Relaxed structures: Fd-3m ZnRh2O4(100) on Fm-3m MgO(100)

1 cell of ZnRh2O4(100) on 4 of MgO(100), with [01-1] along [011]; the film is strained by −1.6% and −1.6% in the plane and +1.8% along its normal. The learned potential PET-MAD placed the film on the substrate, for up to three pairs of terminations. DFT then relaxed up to 6 Å on each side of the interface, with the rest of the substrate held and the rest of the film rigid, and the same atoms of each slab alone.

The interface (36 Mg, 80 O, 22 Rh and 11 Zn atoms), relaxed in r2SCAN+rVV10:
149
Lattice="5.9181 0 0 0 5.9181 0 0 0 56" pbc="T T F"
Mg 2.956 0 6.542
Mg 5.915 0 6.542
O 1.477 1.479 6.526
O 4.436 1.479 6.526
Mg 2.956 2.959 6.542
Mg 5.915 2.959 6.542
O 1.477 4.438 6.526
O 4.436 4.438 6.526
O 2.956 -0.001 8.649
O 5.915 -0.001 8.649
Mg 1.477 1.479 8.63
Mg 4.436 1.479 8.63
O 2.956 2.958 8.649
O 5.915 2.958 8.649
Mg 1.477 4.438 8.63
Mg 4.436 4.438 8.63
Mg 2.957 0 10.724
Mg 5.916 0 10.724
O 1.478 1.479 10.742
O 4.437 1.479 10.742
Mg 2.957 2.959 10.724
Mg 5.916 2.959 10.724
O 1.478 4.438 10.742
O 4.437 4.438 10.742
O 0 0 12.824
O 2.959 0 12.824
Mg 1.48 1.48 12.824
Mg 4.439 1.48 12.824
O 0 2.959 12.824
O 2.959 2.959 12.824
Mg 1.48 4.439 12.824
Mg 4.439 4.439 12.824
Mg 0 0 14.917
Mg 2.959 0 14.917
O 1.48 1.48 14.917
O 4.439 1.48 14.917
Mg 0 2.959 14.917
Mg 2.959 2.959 14.917
O 1.48 4.439 14.917
O 4.439 4.439 14.917
O 0 0 17.009
O 2.959 0 17.009
Mg 1.48 1.48 17.009
Mg 4.439 1.48 17.009
O 0 2.959 17.009
O 2.959 2.959 17.009
Mg 1.48 4.439 17.009
Mg 4.439 4.439 17.009
Mg 0.001 0.001 19.115
Mg 2.961 0.001 19.108
O 1.48 1.48 19.109
O 4.441 1.481 19.103
Mg 0.001 2.96 19.107
Mg 2.961 2.96 19.112
O 1.48 4.44 19.115
O 4.441 4.44 19.109
O 2.974 0.013 21.205
O 5.91 0.011 21.219
Mg 1.486 1.487 21.221
Mg 4.44 1.489 21.185
O 2.971 2.952 21.209
O 5.911 2.952 21.213
Mg 1.485 4.433 21.208
Mg 4.437 4.434 21.226
O 1.499 1.485 23.273
Mg 0.036 2.997 23.294
O 1.488 4.438 23.302
O 4.427 4.436 23.289
Mg 2.93 5.885 23.258
O 4.436 1.506 23.447
Mg 2.913 3.001 23.427
Mg 0.046 5.876 23.359
O 5.84 0.214 25.342
Rh 4.467 1.482 25.498
O 3.017 2.65 25.641
Zn 1.029 5.766 26.734
O 4.334 1.428 27.538
Rh 2.872 2.854 27.546
Rh 5.751 2.809 27.608
O 4.322 4.179 27.611
O 1.387 1.456 27.739
O 1.371 4.213 27.712
Zn 4.323 5.741 28.712
O 0.011 2.895 29.635
O 2.778 2.892 29.635
Rh 1.391 1.412 29.765
Rh 1.389 4.363 29.761
O 5.913 5.848 29.886
O 2.766 5.851 29.894
Zn 4.334 2.899 30.834
O 1.387 1.33 31.81
O 1.396 4.465 31.81
Rh 2.87 5.856 31.925
Rh 5.83 5.856 31.927
O 4.344 1.329 32.041
O 4.355 4.466 32.044
Zn 1.392 2.897 33.009
O 2.958 5.853 33.975
O 5.74 5.863 33.976
Rh 4.35 1.419 34.092
Rh 4.351 4.379 34.092
O 2.96 2.894 34.209
O 5.741 2.904 34.207
Zn 1.391 5.858 35.174
O 4.355 1.506 36.14
O 4.346 4.289 36.14
Rh 2.871 2.897 36.257
Rh 5.829 2.897 36.255
O 1.396 1.507 36.374
O 1.385 4.288 36.371
Zn 4.351 5.856 37.339
O 2.781 2.904 38.306
O 5.918 2.894 38.305
Rh 1.392 1.42 38.422
Rh 1.391 4.378 38.422
O 0.001 5.853 38.539
O 2.782 5.863 38.537
Zn 4.35 2.899 39.504
O 1.387 1.33 40.47
O 1.396 4.465 40.47
Rh 2.87 5.856 40.585
Rh 5.83 5.856 40.587
O 4.344 1.329 40.701
O 4.355 4.466 40.704
Zn 1.392 2.897 41.669
O 2.958 5.853 42.635
O 5.74 5.863 42.636
Rh 4.35 1.419 42.752
Rh 4.351 4.379 42.752
O 2.96 2.894 42.869
O 5.741 2.904 42.867
Zn 1.39 5.873 43.84
O 4.346 1.52 44.79
O 4.344 4.296 44.79
Rh 2.862 2.903 44.922
Rh 5.826 2.901 44.909
O 1.393 1.519 45.021
O 1.391 4.274 45.008
Zn 4.189 5.878 45.968
O 5.864 2.914 46.934
O 2.704 2.93 46.999
Rh 1.331 1.405 47.123
Rh 1.308 4.438 47.081
O 5.84 5.849 47.146
O 2.686 5.861 47.128
Zn 4.265 3.199 48.042
O 1.043 1.137 49.002
Rh 0.018 5.535 49.133
O 4.782 4.154 49.52

The strained slab of Fd-3m ZnRh2O4(100) alone (44 O, 22 Rh and 11 Zn atoms), relaxed in r2SCAN+rVV10:
77
Lattice="5.9181 0 0 0 5.9181 0 0 0 38.4" pbc="T T F"
O 0.107 0.424 7.054
Rh 4.632 1.59 7.38
O 3.103 2.629 7.528
Zn 1.037 5.74 8.512
O 4.37 1.401 9.354
Rh 2.889 2.827 9.401
Rh 5.78 2.792 9.473
O 4.347 4.169 9.451
O 1.401 1.425 9.6
O 1.388 4.205 9.55
Zn 4.348 5.699 10.575
O 0.038 2.904 11.505
O 2.797 2.896 11.507
Rh 1.414 1.414 11.623
Rh 1.413 4.369 11.615
O 0.015 5.854 11.741
O 2.793 5.858 11.748
Zn 4.355 2.905 12.696
O 1.409 1.337 13.667
O 1.418 4.472 13.667
Rh 2.892 5.863 13.782
Rh 5.852 5.863 13.784
O 4.366 1.336 13.898
O 4.377 4.473 13.901
Zn 1.414 2.904 14.866
O 2.98 5.86 15.832
O 5.762 5.87 15.833
Rh 4.371 1.426 15.948
Rh 4.373 4.386 15.949
O 2.982 2.901 16.065
O 5.763 2.911 16.064
Zn 1.413 5.864 17.031
O 4.377 1.513 17.997
O 4.368 4.296 17.997
Rh 2.893 2.904 18.114
Rh 5.851 2.904 18.112
O 1.418 1.514 18.231
O 1.407 4.295 18.228
Zn 4.373 5.863 19.196
O 0.021 2.901 20.162
O 2.803 2.911 20.163
Rh 1.413 1.427 20.279
Rh 1.412 4.385 20.278
O 0.022 5.86 20.395
O 2.804 5.87 20.394
Zn 4.372 2.905 21.361
O 1.409 1.337 22.327
O 1.418 4.472 22.327
Rh 2.892 5.863 22.442
Rh 5.852 5.863 22.444
O 4.366 1.336 22.558
O 4.377 4.473 22.561
Zn 1.414 2.904 23.526
O 2.98 5.86 24.492
O 5.762 5.87 24.493
Rh 4.371 1.426 24.608
Rh 4.373 4.386 24.609
O 2.982 2.901 24.726
O 5.763 2.911 24.724
Zn 1.412 5.88 25.697
O 4.368 1.527 26.647
O 4.366 4.303 26.647
Rh 2.884 2.91 26.779
Rh 5.847 2.908 26.766
O 1.415 1.526 26.878
O 1.413 4.28 26.865
Zn 4.211 5.885 27.825
O 5.886 2.921 28.791
O 2.726 2.937 28.856
Rh 1.33 4.445 28.938
Rh 1.353 1.412 28.98
O 2.708 5.868 28.985
O 5.861 5.856 29.003
Zn 4.287 3.206 29.899
O 1.064 1.144 30.859
Rh 0.039 5.542 30.99
O 4.804 4.161 31.376
